Relaxed structures: P63/mmc Mo2GaC(10-12) on P42/ncm AuBr(001)

2 cells of Mo2GaC(10-12) on 5 of AuBr(001), with [1-210] along [110]; the film is strained by +4.7% and −2.9% in the plane and −0.8% along its normal. The learned potential PET-MAD placed the film on the substrate, for up to three pairs of terminations. DFT then relaxed up to 6 Å on each side of the interface, with the rest of the substrate held and the rest of the film rigid, and the same atoms of each slab alone.

The interface (30 Au, 30 Br, 20 C, 20 Ga and 40 Mo atoms), relaxed in r2SCAN+rVV10:
140
Lattice="4.1836 4.1836 0 -12.5509 8.3673 0 0 0 44.8" pbc="T T F"
Br 0.002 2.089 7.241
Br -8.365 6.273 7.241
Br -4.181 6.273 7.241
Br 0.002 6.273 7.241
Br -8.365 10.457 7.241
Au -1.042 3.131 9.236
Au -7.319 5.225 9.234
Au -3.136 5.225 9.234
Au 1.048 5.225 9.234
Au -9.41 7.314 9.236
Au -5.226 7.314 9.236
Au -1.042 7.314 9.236
Au -11.503 9.409 9.234
Au -7.319 9.409 9.234
Au -9.41 11.498 9.236
Br -2.089 4.176 11.22
Br 2.095 4.176 11.22
Br -10.456 8.36 11.22
Br -6.273 8.36 11.22
Br -2.089 8.36 11.22
Br 0 2.092 13.522
Br -8.367 6.275 13.522
Br -4.184 6.276 13.522
Br 0 6.276 13.522
Br -8.367 10.459 13.522
Au -1.046 1.046 15.509
Au -3.138 3.138 15.509
Au 1.046 3.138 15.509
Au -5.23 5.23 15.509
Au -1.046 5.23 15.509
Au -7.321 7.321 15.509
Au -3.138 7.321 15.509
Au -9.413 9.413 15.509
Au -5.23 9.413 15.509
Au -7.321 11.505 15.509
Br -6.276 4.184 17.495
Br -2.092 4.184 17.495
Br 2.092 4.184 17.495
Br -10.459 8.367 17.495
Br -6.276 8.367 17.495
Br 0.209 1.836 19.606
Br -0.099 6.421 19.557
Br -8.335 10.424 19.803
Br -8.54 6.488 20.235
Br -4.56 6.777 20.354
Au -1.185 3.266 21.225
Au -2.93 5.127 21.39
Au 0.948 5.269 21.535
Au 2.922 3.315 21.592
Au -0.965 7.356 21.749
Au 0.842 1.209 21.88
Au -7.605 9.706 22.061
Au -7.417 5.436 22.178
Au -9.646 7.57 22.161
Au -5.545 7.75 22.352
Br 1.843 4.346 23.81
Br -6.049 4.276 23.893
Br -10.834 8.722 24.049
Br -1.73 3.71 24.167
Br -6.673 8.85 24.267
Mo -1.833 1.758 25.932
Mo 0.228 3.815 25.929
Ga -3.67 3.53 26.606
Ga -1.544 5.664 26.586
C -0.034 2.018 26.828
C 2.076 4.091 26.861
C -6.331 6.224 26.902
Mo -4.245 6.229 26.941
C -4.23 8.312 26.886
Mo -2.151 8.328 26.855
Ga -9.002 8.88 27.285
Ga -6.899 10.995 27.292
Mo -8.36 6.159 27.409
Mo -6.265 8.257 27.399
Mo -0.515 0.412 28.087
Mo 1.572 2.499 28.086
Mo -1.279 3.264 28.236
Mo 0.833 5.336 28.197
Ga -3.174 5.16 29.031
Ga -1.087 7.253 28.991
Mo -5.962 5.85 29.081
Mo -3.864 7.945 29.075
C -1.692 1.585 29.403
C 0.399 3.676 29.402
C -8.072 5.873 29.378
C -5.971 7.957 29.391
Ga -10.76 8.563 29.651
Ga -8.67 10.655 29.651
Mo -8.073 7.976 29.832
Mo -5.99 10.057 29.83
Mo -3.015 2.904 30.565
Mo -0.921 4.998 30.565
Mo -0.103 2.087 30.675
Mo 1.99 4.177 30.664
Ga -4.923 4.822 31.411
Ga -2.831 6.914 31.411
Mo -7.652 5.46 31.455
Mo -5.56 7.551 31.455
C -1.385 3.367 31.816
C 0.707 5.459 31.816
C -7.661 7.552 31.818
C -5.57 9.644 31.818
Mo -9.762 7.556 32.183
Mo -7.67 9.648 32.183
Ga -10.406 10.288 32.237
Ga -8.314 12.38 32.237
Mo -1.825 1.721 33.048
Mo 0.266 3.812 33.048
Mo -2.659 4.644 32.97
Mo -0.568 6.735 32.97
Mo -7.24 7.127 33.793
Mo -5.148 9.218 33.793
Ga -6.621 4.432 33.917
Ga -4.529 6.524 33.917
C -3.13 3.021 34.23
C -1.039 5.113 34.23
C -9.356 7.152 34.245
C -7.264 9.244 34.245
Ga 0.408 1.565 34.621
Ga 2.5 3.657 34.621
Mo -9.386 9.277 34.613
Mo -7.294 11.369 34.613
Mo -1.49 3.474 35.467
Mo -4.31 4.213 35.523
Mo 0.602 5.566 35.467
Mo -2.218 6.304 35.523
Ga -6.311 6.2 36.208
Mo -9.073 6.87 36.193
Ga -4.219 8.291 36.208
Mo -6.981 8.962 36.193
Mo -11.047 8.844 36.779
C -8.981 8.868 36.825
Mo -8.955 10.936 36.779
C -6.889 10.96 36.825
C -2.776 4.771 36.876
C -0.684 6.863 36.876
Ga -1.185 1.082 37.166
Ga 0.907 3.174 37.166
Mo -3.012 2.914 37.642
Mo -0.92 5.006 37.642

The strained slab of P63/mmc Mo2GaC(10-12) alone (20 C, 20 Ga and 40 Mo atoms), relaxed in r2SCAN+rVV10:
80
Lattice="4.1836 4.1836 0 -12.5509 8.3673 0 0 0 25.6" pbc="T T F"
Mo -1.833 1.726 6.961
Mo 0.259 3.818 6.961
Ga -3.648 3.546 7.423
Ga -1.556 5.637 7.423
C 0.001 1.984 7.795
C 2.093 4.076 7.795
C -6.311 6.208 7.862
Mo -4.238 6.227 7.888
C -4.219 8.3 7.862
Mo -2.146 8.319 7.888
Ga -8.97 8.868 8.272
Ga -6.879 10.959 8.272
Mo -8.338 6.143 8.397
Mo -6.247 8.235 8.397
Mo -0.478 0.371 9.072
Mo 1.614 2.463 9.072
Mo -1.259 3.244 9.196
Mo 0.833 5.336 9.196
Ga -3.132 5.118 9.95
Ga -1.041 7.21 9.95
Mo -5.923 5.819 10.065
Mo -3.831 7.911 10.065
C -1.681 1.575 10.38
C 0.411 3.666 10.38
C -8.034 5.838 10.36
C -5.942 7.929 10.36
Ga -10.733 8.537 10.636
Ga -8.642 10.629 10.636
Mo -8.05 7.945 10.814
Mo -5.958 10.037 10.814
Mo -0.081 2.066 11.634
Mo -2.993 2.886 11.55
Mo 2.011 4.158 11.634
Mo -0.901 4.978 11.55
Ga -4.897 4.799 12.393
Mo -7.626 5.436 12.437
Ga -2.806 6.891 12.393
Mo -5.534 7.528 12.437
C -1.359 3.343 12.798
C 0.732 5.435 12.798
C -7.636 7.528 12.8
C -5.544 9.62 12.8
Mo -9.736 7.533 13.165
Mo -7.645 9.624 13.165
Ga -10.38 10.264 13.219
Ga -8.288 12.356 13.219
Mo -1.8 1.697 14.03
Mo 0.292 3.789 14.03
Mo -2.634 4.62 13.952
Mo -0.542 6.712 13.952
Mo -7.214 7.103 14.775
Mo -5.122 9.195 14.775
Ga -6.595 4.409 14.899
Ga -4.504 6.5 14.899
C -3.105 2.997 15.213
C -1.013 5.089 15.213
C -9.33 7.128 15.228
C -7.238 9.22 15.228
Ga 0.433 1.542 15.604
Ga 2.525 3.634 15.604
Mo -9.361 9.253 15.595
Mo -7.269 11.345 15.595
Mo -1.464 3.451 16.449
Mo 0.627 5.543 16.449
Mo -4.284 4.189 16.505
Mo -2.192 6.281 16.505
Ga -6.285 6.176 17.19
Mo -9.047 6.846 17.175
Ga -4.193 8.268 17.19
Mo -6.955 8.938 17.175
Mo -11.021 8.82 17.761
C -8.955 8.845 17.807
Mo -8.93 10.912 17.761
C -6.863 10.936 17.807
C -2.75 4.747 17.858
C -0.659 6.839 17.858
Ga -1.159 1.058 18.148
Ga 0.932 3.15 18.148
Mo -2.986 2.891 18.624
Mo -0.895 4.982 18.624

The interface (30 Au, 30 Br, 20 C, 20 Ga and 40 Mo atoms), relaxed in r2SCAN+rVV10:
140
Lattice="4.1836 4.1836 0 -12.5509 8.3673 0 0 0 43.2" pbc="T T F"
Br 0.002 2.089 6.512
Br -8.365 6.273 6.512
Br -4.181 6.273 6.512
Br 0.002 6.273 6.512
Br -8.365 10.457 6.512
Au -1.042 3.131 8.507
Au -7.319 5.225 8.505
Au -3.136 5.225 8.505
Au 1.048 5.225 8.505
Au -9.41 7.314 8.507
Au -5.226 7.314 8.507
Au -1.042 7.314 8.507
Au -11.503 9.409 8.505
Au -7.319 9.409 8.505
Au -9.41 11.498 8.507
Br -2.089 4.176 10.491
Br 2.095 4.176 10.491
Br -10.456 8.36 10.491
Br -6.273 8.36 10.491
Br -2.089 8.36 10.491
Br 0 2.092 12.794
Br -8.367 6.275 12.794
Br -4.184 6.276 12.794
Br 0 6.276 12.794
Br -8.367 10.459 12.794
Au -1.046 1.046 14.78
Au -3.138 3.138 14.78
Au 1.046 3.138 14.78
Au -5.23 5.23 14.78
Au -1.046 5.23 14.78
Au -7.321 7.321 14.78
Au -3.138 7.321 14.78
Au -9.413 9.413 14.78
Au -5.23 9.413 14.78
Au -7.321 11.505 14.78
Br -6.276 4.184 16.766
Br -2.092 4.184 16.766
Br 2.092 4.184 16.766
Br -10.459 8.367 16.766
Br -6.276 8.367 16.766
Br 0.049 6.238 18.82
Br 0.176 1.97 18.915
Br -8.308 10.422 19.099
Br -4.611 6.648 19.426
Br -8.54 6.438 19.484
Au -2.993 5.06 20.57
Au -1.094 3.324 20.784
Au 2.99 3.373 20.913
Au 1.103 5.347 20.943
Au -0.987 7.226 20.864
Au 0.9 1.288 21.148
Au -7.362 5.259 21.296
Au -7.558 9.688 21.346
Au -9.633 7.585 21.375
Au -5.533 7.614 21.466
Br -1.932 8.166 22.986
Br 1.926 4.59 23.267
Br -10.73 8.761 23.295
Br -1.655 4.012 23.525
Br -6.514 8.723 23.483
Mo -2.014 2.178 25.293
Mo 0.184 4.376 25.295
Ga -6.758 4.946 25.961
Ga -4.645 7.012 26.018
C -9.433 7.619 26.134
Mo -7.359 7.671 26.135
Mo -5.299 9.729 26.148
C -3.183 3.436 26.182
C -1.076 5.546 26.183
C -7.385 9.755 26.217
Ga 0.424 1.942 26.41
Ga 2.557 3.994 26.558
Mo -9.416 9.655 26.665
Mo -7.289 11.782 26.664
Mo -4.325 4.592 27.326
Mo -2.23 6.689 27.328
Mo -1.54 3.903 27.508
Mo 0.546 6 27.527
Ga -6.325 6.596 28.289
Mo -9.09 7.271 28.337
Ga -4.229 8.691 28.294
Mo -7 9.366 28.355
C -2.809 5.172 28.646
C -9.111 9.383 28.633
C -7.018 11.476 28.633
C -0.724 7.274 28.656
Ga -1.338 1.617 29.014
Ga 0.746 3.702 29.014
Mo -11.219 9.4 29.062
Mo -9.125 11.489 29.074
Mo -6.173 4.355 29.838
Mo -4.08 6.446 29.834
Mo -3.291 3.566 29.949
Mo -1.204 5.656 29.949
Ga -8.076 6.265 30.671
Ga -5.984 8.357 30.671
Mo -8.712 8.994 30.715
Mo -6.621 11.086 30.715
C -4.538 4.809 31.076
C -2.446 6.901 31.076
C -10.814 8.994 31.078
C -8.722 11.086 31.078
Mo -0.364 0.631 31.443
Mo 1.728 2.723 31.443
Ga -1.008 3.363 31.497
Ga 1.084 5.455 31.497
Mo -5.792 6.068 32.232
Mo -3.7 8.16 32.232
Mo -2.915 5.28 32.346
Mo -0.823 7.372 32.346
Ga -7.703 7.987 33.101
Mo -10.407 8.585 33.09
Ga -5.611 10.078 33.101
Mo -8.315 10.677 33.09
C 0.034 0.238 33.52
C 2.126 2.329 33.52
C -6.272 4.454 33.529
C -4.18 6.545 33.529
Ga -2.722 2.99 33.765
Ga -0.63 5.082 33.765
Mo 0.004 2.362 33.857
Mo 2.095 4.454 33.857
Mo -7.544 5.732 34.745
Mo -5.452 7.824 34.745
Mo -4.753 5.027 34.848
Mo -2.662 7.119 34.848
Mo -12.281 8.371 35.497
Mo -10.189 10.463 35.497
Ga -9.568 7.765 35.637
Ga -7.476 9.857 35.637
Mo -1.705 1.983 36.012
Mo 0.387 4.075 36.012
C 0.361 2.006 36.095
C 2.453 4.097 36.095
Ga -2.34 4.691 36.077
C -5.848 6.126 36.101
Ga -0.248 6.783 36.077
C -3.756 8.218 36.101
Mo -7.129 7.411 36.738
Mo -5.038 9.503 36.738

The strained slab of P63/mmc Mo2GaC(10-12) alone (20 C, 20 Ga and 40 Mo atoms), relaxed in r2SCAN+rVV10:
80
Lattice="4.1836 4.1836 0 -12.5509 8.3673 0 0 0 25.6" pbc="T T F"
Mo -1.937 2.232 7.108
Mo 0.155 4.324 7.108
Ga -6.748 4.955 7.72
Ga -4.656 7.047 7.72
C -3.181 3.478 7.865
C -1.089 5.57 7.865
C -9.421 7.627 7.853
Mo -7.356 7.654 7.896
C -7.33 9.718 7.853
Mo -5.265 9.746 7.896
Ga 0.493 1.895 8.157
Ga 2.585 3.987 8.157
Mo -9.358 9.654 8.381
Mo -7.266 11.746 8.381
Mo -4.322 4.618 9.051
Mo -2.23 6.71 9.051
Mo -1.536 3.925 9.211
Mo 0.556 6.017 9.211
Ga -6.307 6.603 10.033
Ga -4.215 8.695 10.033
Mo -9.08 7.287 10.083
Mo -6.988 9.379 10.083
C -2.793 5.182 10.378
C -0.701 7.274 10.378
C -9.096 9.395 10.357
C -7.004 11.487 10.357
Ga -1.322 1.62 10.71
Ga 0.77 3.711 10.71
Mo -11.204 9.409 10.79
Mo -9.112 11.501 10.79
Mo -6.149 4.354 11.553
Mo -4.057 6.446 11.553
Mo -3.273 3.569 11.679
Mo -1.181 5.66 11.679
Ga -8.06 6.273 12.393
Ga -5.968 8.364 12.393
Mo -8.696 9.001 12.436
Mo -6.604 11.093 12.436
C -4.521 4.817 12.798
C -2.43 6.909 12.798
C -10.798 9.002 12.799
C -8.706 11.094 12.799
Mo -0.348 0.639 13.165
Mo 1.744 2.731 13.165
Ga -0.991 3.37 13.219
Ga 1.1 5.462 13.219
Mo -5.776 6.076 13.954
Mo -3.684 8.168 13.954
Mo -2.898 5.288 14.068
Mo -0.806 7.38 14.068
Ga -7.687 7.994 14.823
Mo -10.39 8.593 14.812
Ga -5.595 10.086 14.823
Mo -8.299 10.685 14.812
C 0.05 0.245 15.242
C 2.142 2.337 15.242
C -6.255 4.461 15.251
C -4.163 6.553 15.251
Ga -2.706 2.998 15.487
Ga -0.614 5.09 15.487
Mo 0.02 2.37 15.579
Mo 2.112 4.462 15.579
Mo -7.528 5.74 16.467
Mo -5.436 7.832 16.467
Mo -4.737 5.035 16.57
Mo -2.645 7.127 16.57
Mo -12.264 8.379 17.219
Mo -10.172 10.471 17.219
Ga -9.552 7.772 17.359
Ga -7.46 9.864 17.359
Mo -1.688 1.991 17.734
Mo 0.404 4.083 17.734
C 0.378 2.013 17.817
C 2.469 4.105 17.817
Ga -2.323 4.698 17.799
C -5.831 6.134 17.823
Ga -0.232 6.79 17.799
C -3.74 8.226 17.823
Mo -7.113 7.419 18.459
Mo -5.021 9.511 18.459

The interface (30 Au, 30 Br, 20 C, 20 Ga and 40 Mo atoms), relaxed in r2SCAN+rVV10:
140
Lattice="4.1836 4.1836 0 -12.5509 8.3673 0 0 0 43.2" pbc="T T F"
Br 0.002 2.089 6.533
Br -8.365 6.273 6.533
Br -4.181 6.273 6.533
Br 0.002 6.273 6.533
Br -8.365 10.457 6.533
Au -1.042 3.131 8.528
Au -7.319 5.225 8.525
Au -3.136 5.225 8.525
Au 1.048 5.225 8.525
Au -9.41 7.314 8.528
Au -5.226 7.314 8.528
Au -1.042 7.314 8.528
Au -11.503 9.409 8.525
Au -7.319 9.409 8.525
Au -9.41 11.498 8.528
Br -2.089 4.176 10.512
Br 2.095 4.176 10.512
Br -10.456 8.36 10.512
Br -6.273 8.36 10.512
Br -2.089 8.36 10.512
Br 0 2.092 12.814
Br -8.367 6.275 12.814
Br -4.184 6.276 12.814
Br 0 6.276 12.814
Br -8.367 10.459 12.814
Au -1.046 1.046 14.8
Au -3.138 3.138 14.8
Au 1.046 3.138 14.8
Au -5.23 5.23 14.8
Au -1.046 5.23 14.8
Au -7.321 7.321 14.8
Au -3.138 7.321 14.8
Au -9.413 9.413 14.8
Au -5.23 9.413 14.8
Au -7.321 11.505 14.8
Br -6.276 4.184 16.786
Br -2.092 4.184 16.786
Br 2.092 4.184 16.786
Br -10.459 8.367 16.786
Br -6.276 8.367 16.786
Br -0.016 2.139 19.04
Br -8.271 6.19 18.992
Br -8.356 10.447 19.002
Br -4.141 6.242 19.134
Br -0.012 6.302 19.143
Au -9.366 7.299 20.907
Au -11.434 9.421 20.945
Au -7.283 9.401 20.984
Au -9.352 11.499 21.012
Au -1.003 3.174 21.077
Au -7.287 5.219 21.062
Au -3.099 5.224 21.145
Au 1.081 5.252 21.113
Au -5.213 7.329 21.087
Au -1.031 7.346 21.153
Br -10.378 8.344 22.922
Br -6.292 8.419 23.033
Br -6.284 4.24 23.118
Br -1.969 4.214 23.138
Br 2.369 4.304 23.058
Ga -9.638 9.537 25.706
Ga -7.58 11.588 25.71
C -1.889 1.745 25.895
Mo 0.196 1.747 25.923
C 0.204 3.832 25.875
Mo 2.281 3.846 25.854
C -8.19 5.955 26.024
C -6.087 8.036 26.039
Ga -4.543 4.399 26.255
Ga -2.451 6.504 26.262
Mo -1.821 3.77 26.377
Mo 0.267 5.86 26.387
Mo -6.56 6.413 27.082
Mo -9.398 7.164 27.103
Mo -4.464 8.51 27.081
Mo -7.305 9.254 27.12
Ga -9.228 11.177 28.044
Mo -1.528 1.384 28.071
Mo 0.564 3.475 28.064
Ga -11.315 9.08 28.068
C -7.743 7.595 28.343
C -5.646 9.694 28.342
C -1.544 3.493 28.357
C 0.546 5.586 28.352
Ga -4.243 6.191 28.681
Ga -2.15 8.281 28.681
Mo -3.644 3.503 28.811
Mo -1.554 5.591 28.81
Mo -9.006 8.866 29.518
Mo -6.917 10.956 29.518
Mo -8.229 5.994 29.618
Mo -6.138 8.089 29.616
Ga -0.492 0.345 30.389
Ga 1.604 2.441 30.387
Mo -1.125 3.073 30.422
Mo 0.965 5.168 30.427
C -3.222 3.08 30.793
C -1.13 5.172 30.793
C -9.497 7.262 30.791
C -7.405 9.354 30.791
Mo -3.231 5.176 31.158
Ga -5.967 5.816 31.212
Mo -1.139 7.268 31.158
Ga -3.875 7.907 31.212
Mo -10.776 8.542 31.912
Mo -8.684 10.634 31.912
Mo -7.829 7.692 32.03
Mo -5.737 9.784 32.03
Mo -2.799 2.652 32.806
Mo -0.707 4.744 32.806
Ga -0.112 2.066 32.859
Ga 1.979 4.157 32.859
C -2.825 4.77 33.228
C -0.733 6.862 33.228
C -9.128 8.986 33.166
C -7.036 11.078 33.166
Mo -4.95 4.807 33.583
Ga -7.699 5.452 33.593
Mo -2.859 6.899 33.583
Ga -5.608 7.544 33.593
Mo -9.563 7.336 34.387
Mo -7.472 9.428 34.387
Mo -10.36 10.222 34.428
Mo -8.268 12.314 34.428
Mo -2.583 4.529 35.202
Mo -0.491 6.621 35.202
Ga -1.976 1.842 35.425
Ga 0.116 3.934 35.425
C -4.588 4.441 35.813
Mo -4.55 6.496 35.757
C -2.496 6.532 35.813
C -10.769 8.536 35.765
Mo -2.458 8.588 35.757
C -8.678 10.628 35.765
Ga -7.237 7.103 36.189
Ga -5.145 9.195 36.189
Mo 0.449 1.504 36.464
Mo 2.541 3.596 36.464
Mo -9.073 8.932 36.704
Mo -6.981 11.024 36.704

The strained slab of P63/mmc Mo2GaC(10-12) alone (20 C, 20 Ga and 40 Mo atoms), relaxed in r2SCAN+rVV10:
80
Lattice="4.1836 4.1836 0 -12.5509 8.3673 0 0 0 24" pbc="T T F"
Ga -9.624 9.493 6.441
Ga -7.533 11.585 6.441
C -1.845 1.712 6.619
C 0.247 3.803 6.619
Mo 0.229 1.729 6.658
Mo 2.321 3.822 6.658
C -8.155 5.93 6.79
C -6.064 8.022 6.789
Ga -4.502 4.372 7.019
Ga -2.41 6.464 7.019
Mo -1.777 3.736 7.137
Mo 0.315 5.828 7.137
Mo -6.527 6.393 7.832
Mo -4.435 8.485 7.832
Mo -9.368 7.142 7.871
Mo -7.275 9.233 7.871
Mo -1.492 1.36 8.834
Mo 0.6 3.452 8.834
Ga -11.277 9.05 8.806
Ga -9.185 11.141 8.805
C -1.508 3.466 9.111
C 0.584 5.559 9.111
C -7.705 7.571 9.098
C -5.613 9.663 9.098
Ga -4.208 6.166 9.44
Ga -2.116 8.258 9.44
Mo -3.609 3.475 9.565
Mo -1.517 5.566 9.565
Mo -8.972 8.839 10.276
Mo -6.88 10.931 10.276
Mo -8.196 5.971 10.373
Mo -6.104 8.063 10.373
Ga -0.452 0.32 11.142
Ga 1.64 2.412 11.142
Mo -1.088 3.048 11.188
Mo 1.004 5.14 11.188
C -3.186 3.054 11.549
C -1.094 5.146 11.549
C -9.461 7.236 11.548
C -7.369 9.328 11.548
Mo -3.195 5.15 11.915
Mo -1.103 7.242 11.915
Ga -5.931 5.79 11.968
Ga -3.839 7.881 11.968
Mo -10.74 8.516 12.668
Mo -8.648 10.607 12.668
Mo -7.793 7.666 12.786
Mo -5.701 9.758 12.786
Ga -0.076 2.039 13.616
Mo -2.763 2.626 13.562
Ga 2.015 4.131 13.616
Mo -0.671 4.717 13.562
C -9.092 8.96 13.923
C -7 11.051 13.923
C -2.788 4.744 13.984
C -0.697 6.836 13.984
Mo -4.914 4.781 14.339
Ga -7.663 5.426 14.35
Mo -2.823 6.873 14.339
Ga -5.572 7.518 14.35
Mo -9.527 7.309 15.143
Mo -7.435 9.401 15.143
Mo -10.323 10.196 15.185
Mo -8.232 12.288 15.185
Mo -2.547 4.503 15.958
Mo -0.455 6.595 15.958
Ga -1.94 1.816 16.181
Ga 0.152 3.908 16.181
Mo -4.514 6.47 16.513
C -10.733 8.51 16.522
Mo -2.422 8.562 16.513
C -8.641 10.601 16.522
C -4.552 4.415 16.569
C -2.46 6.506 16.569
Ga -7.201 7.077 16.945
Ga -5.109 9.169 16.945
Mo 0.485 1.478 17.221
Mo 2.577 3.569 17.221
Mo -9.037 8.906 17.461
Mo -6.945 10.998 17.461
